Relaxed point defects in Sr2InAg6 (Cmcm)

Each is one defect in a periodic cell, named by the atoms that it adds and removes. Nearby atoms may have rearranged, and its site needn't be the most stable one. Unless it was free, the lattice is the bulk crystal's, which may come from another functional.

One Sr vacancy (Ag36In6Sr11), relaxed in r2SCAN:
53
Lattice="9.8021 0 0 -4.901 -8.707 0 0 0 -14.2932" pbc="T T T"
Ag -2.206 -7.878 -13.214
Ag 2.206 -7.878 -13.214
Ag 3.301 -5.007 -13.187
Ag 6.501 -5.007 -13.187
Ag 1.741 -2.029 -13.16
Ag 8.061 -2.029 -13.16
Sr 0 -4.858 -12.706
Sr 4.901 -1.806 -12.719
In 4.901 -4.874 -10.783
In 0 -1.95 -10.794
In 0 -7.746 -10.706
Ag -2.431 -6.347 -10.747
Ag 2.431 -6.347 -10.747
Ag 2.466 -3.454 -10.722
Ag 7.336 -3.454 -10.722
Ag 2.46 -0.552 -10.711
Ag 7.342 -0.552 -10.711
Sr 4.901 -7.723 -8.863
Sr 0 -4.8 -8.748
Sr 4.901 -1.899 -8.739
Ag 3.222 -4.92 -8.267
Ag 6.58 -4.92 -8.267
Ag 1.668 -1.964 -8.256
Ag 8.134 -1.964 -8.256
Ag -1.691 -7.786 -8.238
Ag 1.691 -7.786 -8.238
Ag -3.23 -6.734 -6.068
Ag 3.23 -6.734 -6.068
Ag -1.698 -3.793 -6.062
Ag 1.698 -3.793 -6.062
Ag 3.204 -0.906 -6.051
Ag 6.598 -0.906 -6.051
Sr 4.901 -3.9 -5.577
Sr 0 -6.778 -5.544
Sr 0 -0.992 -5.524
In 4.901 -6.742 -3.599
Ag -2.424 -5.252 -3.605
Ag 2.424 -5.252 -3.605
Ag 2.439 -2.357 -3.56
Ag 7.363 -2.357 -3.56
In 4.901 -0.943 -3.598
Ag -2.462 -8.168 -3.548
Ag 2.462 -8.168 -3.548
In 0 -3.815 -3.478
Sr 4.901 -3.851 -1.598
Sr 0 -6.88 -1.491
Sr 0 -0.782 -1.264
Ag -3.204 -6.595 -1.177
Ag 3.204 -6.595 -1.177
Ag -1.693 -3.819 -1.058
Ag 1.693 -3.819 -1.058
Ag 3.221 -0.966 -1.109
Ag 6.581 -0.966 -1.109
